Relaxed surfaces of Hg3Si4O8 (R-3m)

Miller indices refer to the conventional cell with roughly a = 5.3 Å, c = 34.8 Å. A slab's termination, or an adsorbate's site, needn't be the most stable one. Unless it was free, the lattice is the bulk crystal's, which may come from another functional.

A (0001) slab (3 Hg, 8 O and 4 Si atoms), relaxed in r2SCAN with the first 5 atoms held:
15
Lattice="5.2791 0 0 -2.6395 4.5718 0 0 0 22.7941" pbc="T T F"
Si 2.64 1.524 10.826
Si 0 3.048 10.824
O 2.64 0 11.356
O -1.319 2.286 11.356
O 1.319 2.286 11.356
O 2.64 0 7.07
O -1.32 2.286 7.07
O 1.32 2.286 7.07
Si 2.64 1.524 7.602
Si 0 3.048 7.601
O 2.64 1.524 9.214
O 0 3.048 9.212
Hg 0 0 14.02
Hg 2.64 1.524 14.871
Hg 0 3.048 15.799

A (0001) slab (6 Hg, 16 O and 8 Si atoms), relaxed in r2SCAN:
30
Lattice="5.2791 0 0 0 9.1436 0 0 0 25.4693" pbc="T T F"
Hg 0 9.113 7.172
Hg 2.64 1.754 7.835
Hg 0 5.875 7.843
O 0 1.525 10.591
O 1.32 3.81 10.598
O 3.959 3.81 10.598
O 2.64 6.095 10.588
O 1.32 8.382 10.588
O 3.959 8.382 10.588
Si 0 0 11.119
Si 0 3.048 11.126
Si 2.64 4.573 11.125
Si 2.64 7.619 11.12
O 0 0.002 12.731
O 0 3.046 12.738
O 2.64 4.576 12.738
O 2.64 7.616 12.731
Si 0 0 14.343
Si 0 3.048 14.35
Si 2.64 4.573 14.349
Si 2.64 7.619 14.344
O 0 1.523 14.878
O 1.32 3.81 14.882
O 3.959 3.81 14.882
O 2.64 6.096 14.881
O 1.32 8.381 14.871
O 3.959 8.381 14.871
Hg 2.64 1.294 17.634
Hg 0 6.316 17.627
Hg 0 3.079 18.297
